Relaxed structures: Fd-3m LaRh2(110) on P-4m2 InGaSb2(100) [zincblende (110)]

3 cells of LaRh2(110) on 4 of InGaSb2(100), with [1-1-2] along [010]; the film is strained by −3.3% and −4.9% in the plane and +4.6% along its normal. The learned potential PET-MAD placed the film on the substrate, for up to three pairs of terminations. DFT then relaxed up to 6 Å on each side of the interface, with the rest of the substrate held and the rest of the film rigid, and the same atoms of each slab alone.

The interface (20 Ga, 20 In, 30 La, 60 Rh and 40 Sb atoms), relaxed in r2SCAN+rVV10:
170
Lattice="8.8893 0 0 0 12.7764 0 0 0 48" pbc="T T F"
Sb 4.442 1.559 6.646
Sb 8.887 1.559 6.646
Sb 4.442 7.947 6.646
Sb 8.887 7.947 6.646
Ga 2.219 2.757 7.506
Ga 6.664 2.757 7.506
Ga 2.219 9.146 7.506
Ga 6.664 9.146 7.506
In 0.003 0.079 9.079
In 4.447 0.079 9.079
In 0.003 6.468 9.079
In 4.447 6.468 9.079
Sb 2.222 4.736 9.239
Sb 6.666 4.736 9.239
Sb 2.222 11.124 9.239
Sb 6.666 11.124 9.239
Sb 0 1.708 11.406
Sb 4.445 1.708 11.406
Ga 2.222 3.194 11.406
Ga 6.667 3.194 11.406
Sb 0 8.096 11.406
Sb 4.445 8.096 11.406
Ga 2.222 9.582 11.406
Ga 6.667 9.582 11.406
In 0 0 13.629
In 4.445 0 13.629
Sb 2.222 4.681 13.629
Sb 6.667 4.681 13.629
In 0 6.388 13.629
In 4.445 6.388 13.629
Sb 2.222 11.069 13.629
Sb 6.667 11.069 13.629
Sb 0 1.708 15.851
Sb 4.445 1.708 15.851
Ga 2.222 3.194 15.851
Ga 6.667 3.194 15.851
Sb 0 8.096 15.851
Sb 4.445 8.096 15.851
Ga 2.222 9.582 15.851
Ga 6.667 9.582 15.851
In 0 0 18.073
In 4.445 0 18.073
Sb 2.222 4.681 18.073
Sb 6.667 4.681 18.073
In 0 6.388 18.073
In 4.445 6.388 18.073
Sb 2.222 11.069 18.073
Sb 6.667 11.069 18.073
Sb 0 1.708 20.296
Sb 4.445 1.708 20.296
Ga 2.222 3.194 20.296
Ga 6.667 3.194 20.296
Sb 0 8.096 20.296
Sb 4.445 8.096 20.296
Ga 2.222 9.582 20.296
Ga 6.667 9.582 20.296
Sb 6.676 4.674 22.485
In 0.038 6.329 22.462
Sb 2.2 11.011 22.513
Sb 6.623 11.096 22.516
In 0.003 12.735 22.518
In 4.372 12.764 22.487
Sb 2.277 4.659 22.561
In 4.476 6.405 22.569
Ga 6.73 3.04 24.568
Sb 8.761 8.081 24.616
Sb 4.418 1.673 24.736
Ga 2.164 9.461 24.681
Sb 0.088 1.63 24.796
Ga 6.558 9.688 24.794
Ga 2.177 3.325 24.897
Sb 4.434 8.044 24.866
In 4.855 12.147 26.458
Sb 6.711 4.094 27.002
In 8.328 6.642 26.954
Sb 2.399 10.776 26.969
Sb 2.282 5.131 27.104
Sb 7.487 10.768 27.239
In 8.509 1.397 27.589
In 5.06 7.402 27.591
La 3.376 2.1 28.028
Rh 0.079 4.273 28.416
Rh 4.625 4.566 28.44
Rh 6.306 0.08 28.53
Rh 1.856 0.106 28.576
Rh 7.5 8.551 28.63
Rh 3.09 8.926 28.781
Rh 2.368 4.42 29.751
La 1.121 7.022 29.796
La 4.084 11.506 29.846
Rh 0.886 2.259 29.916
La 6.871 5.918 29.937
La 0.873 10.316 29.872
La 6.609 2.608 30.017
Rh 3.856 6.576 29.977
Rh 6.901 10.739 29.952
Rh 8.462 0.062 30.068
Rh 5.392 8.645 30.109
Rh 0.259 4.351 31.321
Rh 4.612 4.368 31.303
Rh 6.227 0.102 31.439
Rh 1.785 0.202 31.392
Rh 7.643 8.637 31.416
Rh 3.238 8.628 31.501
La 2.713 2.637 32.393
Rh 6.913 4.397 32.728
Rh 8.432 6.506 32.747
Rh 2.454 10.771 32.749
Rh 3.996 0.072 32.792
La 8.451 1.782 32.774
Rh 5.494 2.236 32.823
La 2.426 5.927 32.763
La 5.467 6.994 32.787
Rh 0.995 8.633 32.776
La 5.398 10.254 32.786
La 8.443 11.286 32.8
Rh 1.746 0.113 34.187
Rh 6.188 0.117 34.182
Rh 0.262 4.376 34.182
Rh 4.709 4.372 34.187
Rh 3.225 8.635 34.182
Rh 7.672 8.631 34.187
Rh 8.411 0.117 35.593
La 3.931 1.728 35.597
Rh 1.006 2.247 35.594
La 6.968 2.761 35.594
Rh 2.485 4.376 35.593
La 6.894 5.987 35.597
Rh 3.97 6.505 35.594
La 1.042 7.02 35.594
Rh 5.448 8.635 35.593
La 0.968 10.246 35.597
Rh 6.933 10.764 35.594
La 4.005 11.279 35.594
Rh 1.782 0.095 36.991
Rh 6.153 0.134 36.992
Rh 0.227 4.393 36.992
Rh 4.745 4.354 36.991
Rh 7.708 8.612 36.991
Rh 3.19 8.652 36.992
La 8.357 1.743 38.354
La 2.541 2.748 38.36
La 2.431 6.002 38.354
La 5.504 7.006 38.36
La 5.394 10.261 38.354
La 8.467 11.265 38.36
Rh 3.967 0.115 38.523
Rh 5.447 2.245 38.494
Rh 6.93 4.374 38.523
Rh 8.411 6.503 38.494
Rh 1.004 8.633 38.523
Rh 2.484 10.762 38.494
Rh 1.714 0.117 39.826
Rh 6.22 0.113 39.827
Rh 0.293 4.372 39.827
Rh 4.677 4.376 39.826
Rh 3.256 8.631 39.827
Rh 7.64 8.635 39.826
Rh 1 2.244 41.121
Rh 3.963 6.503 41.121
Rh 6.926 10.762 41.121
Rh 8.412 0.115 41.18
Rh 2.486 4.373 41.18
Rh 5.449 8.632 41.18
La 3.716 1.882 41.347
La 7.158 2.623 41.317
La 6.679 6.141 41.347
La 1.232 6.881 41.317
La 0.753 10.4 41.347
La 4.195 11.14 41.317

The strained slab of Fd-3m LaRh2(110) alone (30 La and 60 Rh atoms), relaxed in r2SCAN+rVV10:
90
Lattice="8.8893 0 0 0 12.7764 0 0 0 26.88" pbc="T T F"
La 3.331 2.131 6.907
Rh 1.835 0.32 7.409
Rh 4.523 4.189 7.4
Rh 6.087 0.089 7.487
Rh 7.879 8.449 7.559
Rh 3.005 8.957 7.647
Rh 8.627 4.449 7.683
La 1.159 6.888 8.12
La 0.913 10.307 8.237
La 6.739 6.009 8.273
La 6.634 2.528 8.594
La 4.054 11.575 8.568
Rh 8.44 0.019 8.701
Rh 2.297 4.413 8.724
Rh 3.927 6.52 8.677
Rh 5.435 8.638 8.724
Rh 0.838 2.263 8.835
Rh 6.956 10.682 8.802
Rh 4.619 4.377 10.119
Rh 1.721 0.102 10.151
Rh 6.234 0.054 10.201
Rh 7.667 8.548 10.165
Rh 3.253 8.602 10.206
Rh 0.218 4.331 10.261
La 2.664 2.614 11.191
La 2.4 5.957 11.438
La 5.462 6.962 11.437
Rh 1 8.579 11.428
La 8.479 11.199 11.438
Rh 3.98 0.045 11.506
La 8.403 1.71 11.514
Rh 5.468 2.205 11.502
Rh 6.875 4.376 11.466
Rh 8.377 6.469 11.512
La 5.419 10.2 11.478
Rh 2.475 10.718 11.473
Rh 1.738 0.071 12.927
Rh 6.181 0.075 12.921
Rh 0.254 4.334 12.921
Rh 4.701 4.33 12.927
Rh 3.217 8.593 12.921
Rh 7.664 8.589 12.927
Rh 8.403 0.075 14.333
La 3.923 1.686 14.336
Rh 0.999 2.205 14.334
La 6.96 2.72 14.333
Rh 2.477 4.334 14.333
La 6.886 5.945 14.336
Rh 3.962 6.463 14.334
La 1.034 6.978 14.333
Rh 5.44 8.593 14.333
La 0.96 10.204 14.336
Rh 6.925 10.722 14.334
La 3.997 11.237 14.333
Rh 1.774 0.053 15.73
Rh 6.145 0.092 15.732
Rh 4.737 4.312 15.73
Rh 0.219 4.351 15.732
Rh 3.182 8.61 15.732
Rh 7.7 8.57 15.73
La 8.349 1.701 17.094
La 2.533 2.706 17.1
La 2.423 5.96 17.094
La 5.496 6.964 17.1
La 5.386 10.219 17.094
La 8.459 11.223 17.1
Rh 5.44 2.203 17.234
Rh 8.403 6.461 17.234
Rh 2.477 10.72 17.234
Rh 3.959 0.073 17.263
Rh 6.923 4.332 17.263
Rh 0.996 8.591 17.263
Rh 1.706 0.076 18.566
Rh 6.212 0.071 18.567
Rh 0.286 4.33 18.567
Rh 4.669 4.334 18.566
Rh 3.249 8.589 18.567
Rh 7.632 8.593 18.566
Rh 8.404 0.073 19.919
Rh 0.992 2.202 19.861
Rh 2.478 4.332 19.919
Rh 3.955 6.461 19.861
Rh 5.441 8.59 19.919
Rh 6.919 10.72 19.861
La 3.708 1.84 20.087
La 7.151 2.581 20.056
La 6.671 6.099 20.087
La 1.224 6.839 20.056
La 0.745 10.358 20.087
La 4.187 11.098 20.056

The interface (20 Ga, 20 In, 30 La, 60 Rh and 40 Sb atoms), relaxed in r2SCAN+rVV10:
170
Lattice="8.8893 0 0 0 12.7764 0 0 0 48" pbc="T T F"
Sb 2.215 4.46 6.751
Sb 6.66 4.46 6.751
Sb 2.215 10.848 6.751
Sb 6.66 10.848 6.751
In 4.438 5.939 7.502
In 8.882 5.939 7.502
In 4.438 12.327 7.502
In 8.882 12.327 7.502
Ga 2.228 3.246 9.134
Ga 6.672 3.246 9.134
Ga 2.228 9.634 9.134
Ga 6.672 9.634 9.134
Sb 0.003 1.752 9.194
Sb 4.448 1.752 9.194
Sb 0.003 8.14 9.194
Sb 4.448 8.14 9.194
In 0 0 11.411
In 4.445 0 11.411
Sb 2.222 4.681 11.411
Sb 6.667 4.681 11.411
In 0 6.388 11.411
In 4.445 6.388 11.411
Sb 2.222 11.069 11.411
Sb 6.667 11.069 11.411
Sb 0 1.708 13.633
Sb 4.445 1.708 13.633
Ga 2.222 3.194 13.633
Ga 6.667 3.194 13.633
Sb 0 8.096 13.633
Sb 4.445 8.096 13.633
Ga 2.222 9.582 13.633
Ga 6.667 9.582 13.633
In 0 0 15.856
In 4.445 0 15.856
Sb 2.222 4.681 15.856
Sb 6.667 4.681 15.856
In 0 6.388 15.856
In 4.445 6.388 15.856
Sb 2.222 11.069 15.856
Sb 6.667 11.069 15.856
Sb 0 1.708 18.078
Sb 4.445 1.708 18.078
Ga 2.222 3.194 18.078
Ga 6.667 3.194 18.078
Sb 0 8.096 18.078
Sb 4.445 8.096 18.078
Ga 2.222 9.582 18.078
Ga 6.667 9.582 18.078
In 0 0 20.3
In 4.445 0 20.3
Sb 2.222 4.681 20.3
Sb 6.667 4.681 20.3
In 0 6.388 20.3
In 4.445 6.388 20.3
Sb 2.222 11.069 20.3
Sb 6.667 11.069 20.3
Sb 0.002 1.762 22.539
Sb 4.44 1.779 22.453
Ga 6.661 3.22 22.496
Sb 0.005 8.066 22.528
Ga 2.245 9.508 22.454
Ga 6.651 9.533 22.549
Ga 2.221 3.263 22.584
Sb 4.438 8.003 22.635
In 4.547 12.733 24.526
Sb 2.287 11.095 24.562
Sb 6.63 4.716 24.689
In 0.068 6.29 24.71
In 0.033 12.753 24.684
Sb 6.728 11.017 24.816
Sb 2.24 4.553 24.96
In 4.39 6.405 25.044
Sb 0.193 8.162 26.82
Sb 4.392 1.415 26.922
Ga 6.388 3.414 26.967
Ga 1.967 10.226 27.013
Sb 4.711 8.377 27.139
Sb 8.558 1.052 27.349
Ga 1.891 3.121 27.311
Ga 6.788 10.569 27.53
Rh 8.441 3.518 28.365
Rh 4.168 3.612 28.428
Rh 2.434 8.043 28.404
Rh 7.032 8.11 28.415
Rh 1.417 12.157 28.5
Rh 5.211 12.294 28.563
La 6.108 5.49 29.42
La 0.518 6.136 29.43
Rh 7.749 12.185 29.393
La 6.288 2.04 29.785
Rh 1.849 3.675 29.761
Rh 3.316 5.825 29.794
Rh 4.753 7.984 29.77
La 0.294 9.621 29.792
La 3.469 10.549 29.791
La 3.131 1.108 29.913
Rh 0.315 1.539 29.932
Rh 6.281 10.105 29.973
Rh 8.479 3.757 31.181
Rh 2.565 7.941 31.242
Rh 6.994 7.886 31.214
Rh 4.014 3.745 31.275
Rh 0.983 12.17 31.28
Rh 5.647 12.25 31.312
La 7.723 1.067 32.617
Rh 6.277 3.709 32.582
La 1.777 5.356 32.569
Rh 7.762 5.824 32.625
La 4.839 6.311 32.565
Rh 0.33 7.962 32.609
La 7.782 10.587 32.648
Rh 3.303 12.228 32.568
Rh 4.781 1.591 32.66
La 1.831 2.107 32.699
La 4.757 9.575 32.678
Rh 1.842 10.078 32.658
Rh 4.046 3.697 34.047
Rh 8.488 3.701 34.042
Rh 2.562 7.96 34.042
Rh 7.009 7.956 34.047
Rh 1.083 12.215 34.047
Rh 5.525 12.219 34.042
La 3.268 1.054 35.457
Rh 0.343 1.572 35.454
La 6.305 2.087 35.454
Rh 1.822 3.701 35.453
La 6.231 5.312 35.457
Rh 3.306 5.83 35.454
La 0.379 6.345 35.454
Rh 4.785 7.96 35.453
La 0.305 9.571 35.457
Rh 6.269 10.089 35.454
La 3.342 10.604 35.454
Rh 7.748 12.219 35.453
Rh 4.082 3.679 36.851
Rh 8.453 3.718 36.852
Rh 7.045 7.938 36.851
Rh 2.527 7.977 36.852
Rh 1.119 12.196 36.851
Rh 5.49 12.236 36.852
La 7.694 1.068 38.214
La 1.878 2.073 38.22
La 1.768 5.327 38.214
La 4.841 6.332 38.22
La 4.731 9.586 38.214
La 7.804 10.59 38.22
Rh 4.784 1.57 38.354
Rh 6.267 3.699 38.383
Rh 7.747 5.829 38.354
Rh 0.341 7.958 38.383
Rh 1.821 10.087 38.354
Rh 3.304 12.217 38.383
Rh 4.014 3.701 39.686
Rh 8.52 3.697 39.687
Rh 2.593 7.956 39.687
Rh 6.977 7.96 39.686
Rh 1.051 12.219 39.686
Rh 5.556 12.215 39.687
Rh 0.337 1.569 40.981
Rh 1.823 3.699 41.04
Rh 3.3 5.828 40.981
Rh 4.786 7.957 41.04
Rh 6.263 10.087 40.981
Rh 7.749 12.216 41.04
La 3.053 1.207 41.208
La 6.495 1.948 41.177
La 6.016 5.466 41.208
La 0.569 6.206 41.177
La 0.09 9.725 41.208
La 3.532 10.465 41.177

The interface (20 Ga, 20 In, 30 La, 60 Rh and 40 Sb atoms), relaxed in r2SCAN+rVV10:
170
Lattice="8.8893 0 0 0 12.7764 0 0 0 50.4" pbc="T T F"
Sb 2.215 4.46 7.549
Sb 6.66 4.46 7.549
Sb 2.215 10.848 7.549
Sb 6.66 10.848 7.549
In 4.438 5.939 8.3
In 8.882 5.939 8.3
In 4.438 12.327 8.3
In 8.882 12.327 8.3
Ga 2.228 3.246 9.932
Ga 6.672 3.246 9.932
Ga 2.228 9.634 9.932
Ga 6.672 9.634 9.932
Sb 0.003 1.752 9.992
Sb 4.448 1.752 9.992
Sb 0.003 8.14 9.992
Sb 4.448 8.14 9.992
In 0 0 12.209
In 4.445 0 12.209
Sb 2.222 4.681 12.209
Sb 6.667 4.681 12.209
In 0 6.388 12.209
In 4.445 6.388 12.209
Sb 2.222 11.069 12.209
Sb 6.667 11.069 12.209
Sb 0 1.708 14.431
Sb 4.445 1.708 14.431
Ga 2.222 3.194 14.431
Ga 6.667 3.194 14.431
Sb 0 8.096 14.431
Sb 4.445 8.096 14.431
Ga 2.222 9.582 14.431
Ga 6.667 9.582 14.431
In 0 0 16.654
In 4.445 0 16.654
Sb 2.222 4.681 16.654
Sb 6.667 4.681 16.654
In 0 6.388 16.654
In 4.445 6.388 16.654
Sb 2.222 11.069 16.654
Sb 6.667 11.069 16.654
Sb 0 1.708 18.876
Sb 4.445 1.708 18.876
Ga 2.222 3.194 18.876
Ga 6.667 3.194 18.876
Sb 0 8.096 18.876
Sb 4.445 8.096 18.876
Ga 2.222 9.582 18.876
Ga 6.667 9.582 18.876
In 0 0 21.098
In 4.445 0 21.098
Sb 2.222 4.681 21.098
Sb 6.667 4.681 21.098
In 0 6.388 21.098
In 4.445 6.388 21.098
Sb 2.222 11.069 21.098
Sb 6.667 11.069 21.098
Ga 6.644 3.114 23.209
Sb 8.878 1.683 23.334
Ga 2.251 3.14 23.343
Sb 0.006 8.131 23.331
Sb 4.434 8.141 23.299
Ga 2.228 9.596 23.268
Sb 4.476 1.61 23.408
Ga 6.661 9.632 23.403
Sb 6.57 4.758 25.252
In 0.065 6.199 25.343
Sb 2.285 11.313 25.301
In 4.343 6.439 25.499
In 8.78 0.024 25.619
Sb 2.284 4.539 25.647
Sb 6.785 10.835 25.844
In 4.705 12.759 25.762
Ga 2.269 9.788 27.348
Ga 6.402 3.614 27.586
Sb 8.58 1.916 27.69
Sb 4.387 8.036 27.818
Sb 8.775 7.055 28.049
Ga 2.182 3.319 28.097
Sb 4.158 1.291 28.255
Ga 6.703 9.527 28.351
Rh 1.784 8.388 29.129
Rh 4.621 3.841 29.21
Rh 7.764 12.678 29.306
Rh 8.114 8.45 30.15
La 0.639 10.93 30.205
Rh 5.182 12.632 30.331
La 6.707 5.9 30.376
Rh 0.639 6.154 30.417
La 6.695 2.403 30.503
Rh 2.141 4.038 30.458
La 3.442 6.475 30.468
La 4.036 10.038 30.456
La 1.024 1.482 30.64
Rh 6.675 10.542 30.613
Rh 3.722 1.932 30.816
Rh 1.42 8.319 31.887
Rh 4.417 4.131 31.964
Rh 6.103 8.353 32.018
Rh 7.363 12.633 32
Rh 0.089 4.174 32.066
Rh 3.139 12.527 32.057
Rh 3.722 8.329 33.209
Rh 0.781 12.601 33.243
Rh 6.666 4.08 33.262
Rh 5.2 6.217 33.341
La 8.125 6.753 33.326
La 8.261 9.997 33.346
Rh 2.202 10.427 33.294
La 5.251 1.448 33.416
Rh 8.179 1.971 33.365
La 5.178 10.966 33.444
La 2.214 2.475 33.482
La 2.264 5.722 33.46
Rh 4.48 4.093 34.774
Rh 8.853 4.092 34.811
Rh 1.528 8.325 34.753
Rh 5.894 8.323 34.8
Rh 2.933 12.547 34.808
Rh 7.454 12.594 34.768
La 0.795 1.431 36.198
Rh 3.723 1.946 36.198
La 6.648 2.464 36.201
Rh 2.239 4.075 36.197
La 6.722 5.69 36.198
Rh 0.76 6.204 36.198
La 3.685 6.723 36.201
Rh 8.165 8.334 36.197
La 3.759 9.948 36.198
Rh 6.686 10.463 36.198
La 0.722 10.982 36.201
Rh 5.202 12.593 36.197
Rh 4.492 4.097 37.563
Rh 8.876 4.061 37.581
Rh 5.913 8.32 37.581
Rh 1.529 8.356 37.563
Rh 2.95 12.579 37.581
Rh 7.455 12.615 37.563
La 5.274 1.46 39.031
La 2.181 2.449 38.992
La 2.311 5.719 39.031
La 8.107 6.708 38.992
La 8.237 9.978 39.031
La 5.144 10.967 38.992
Rh 8.172 1.953 39.081
Rh 6.689 4.08 39.096
Rh 5.209 6.212 39.081
Rh 3.726 8.339 39.096
Rh 2.246 10.47 39.081
Rh 0.763 12.598 39.096
Rh 4.437 4.071 40.329
Rh 1.474 8.329 40.329
Rh 7.4 12.588 40.329
Rh 0.026 4.073 40.419
Rh 5.952 8.332 40.419
Rh 2.989 12.591 40.419
Rh 3.763 1.937 41.703
Rh 0.8 6.195 41.703
Rh 6.726 10.454 41.703
Rh 2.232 4.071 41.75
Rh 8.159 8.33 41.75
Rh 5.196 12.589 41.75
La 1.049 1.581 42.071
La 6.578 2.376 42.109
La 6.975 5.84 42.071
La 3.615 6.635 42.109
La 4.012 10.098 42.071
La 0.652 10.894 42.109
Rh 4.738 4.245 42.873
Rh 1.775 8.504 42.873
Rh 7.701 12.763 42.873

The strained slab of Fd-3m LaRh2(110) alone (30 La and 60 Rh atoms), relaxed in r2SCAN+rVV10:
90
Lattice="8.8893 0 0 0 12.7764 0 0 0 26.88" pbc="T T F"
Rh 8.02 0.159 6.832
Rh 5.058 4.416 6.832
Rh 2.098 8.679 6.833
La 1.216 1.669 7.186
La 7.146 5.926 7.184
La 4.178 10.182 7.186
La 6.749 2.458 7.797
Rh 2.311 4.066 7.75
La 3.79 6.715 7.801
Rh 8.239 8.326 7.751
La 0.823 10.977 7.8
Rh 5.274 12.584 7.752
Rh 3.839 1.929 7.862
Rh 0.877 6.189 7.86
Rh 6.802 10.447 7.862
Rh 0.057 4.026 9.113
Rh 5.984 8.284 9.114
Rh 3.02 12.543 9.114
Rh 4.41 4.037 9.364
Rh 1.447 8.296 9.365
Rh 7.372 12.555 9.364
La 2.134 2.394 10.541
Rh 6.694 4.067 10.51
La 8.06 6.653 10.541
Rh 3.732 8.326 10.51
La 5.097 10.911 10.541
Rh 0.767 12.584 10.51
Rh 8.15 1.924 10.616
Rh 5.187 6.182 10.617
Rh 2.224 10.441 10.617
La 5.202 1.402 10.662
La 2.239 5.661 10.662
La 8.165 9.92 10.662
Rh 4.465 4.046 12.041
Rh 8.879 4.052 12.037
Rh 1.502 8.304 12.041
Rh 5.916 8.31 12.038
Rh 2.953 12.569 12.037
Rh 7.428 12.564 12.04
La 0.803 1.416 13.443
Rh 3.731 1.931 13.444
La 6.656 2.449 13.446
Rh 2.246 4.06 13.443
La 6.73 5.675 13.443
Rh 0.768 6.19 13.444
La 3.693 6.708 13.446
Rh 8.173 8.319 13.443
La 3.767 9.934 13.443
Rh 6.694 10.449 13.444
La 0.73 10.967 13.446
Rh 5.21 12.578 13.443
Rh 8.884 4.046 14.827
Rh 4.5 4.083 14.808
Rh 1.537 8.341 14.808
Rh 5.921 8.305 14.827
Rh 2.958 12.564 14.827
Rh 7.463 12.6 14.808
La 2.189 2.434 16.237
La 8.115 6.693 16.237
La 5.152 10.952 16.237
La 5.282 1.446 16.276
Rh 8.18 1.938 16.327
Rh 6.697 4.065 16.341
La 2.319 5.705 16.276
Rh 5.217 6.197 16.327
Rh 3.734 8.324 16.341
La 8.245 9.963 16.276
Rh 2.254 10.456 16.327
Rh 0.771 12.583 16.341
Rh 4.444 4.056 17.574
Rh 1.481 8.315 17.574
Rh 7.408 12.574 17.574
Rh 0.034 4.059 17.665
Rh 5.96 8.318 17.665
Rh 2.997 12.576 17.665
Rh 3.771 1.922 18.949
Rh 0.808 6.181 18.949
Rh 6.734 10.44 18.949
Rh 2.24 4.057 18.996
Rh 8.166 8.316 18.996
Rh 5.203 12.574 18.996
La 1.057 1.566 19.316
La 6.983 5.825 19.316
La 4.02 10.084 19.316
La 6.586 2.362 19.354
La 3.623 6.621 19.354
La 0.66 10.879 19.354
Rh 4.746 4.231 20.118
Rh 1.783 8.489 20.118
Rh 7.709 12.748 20.118
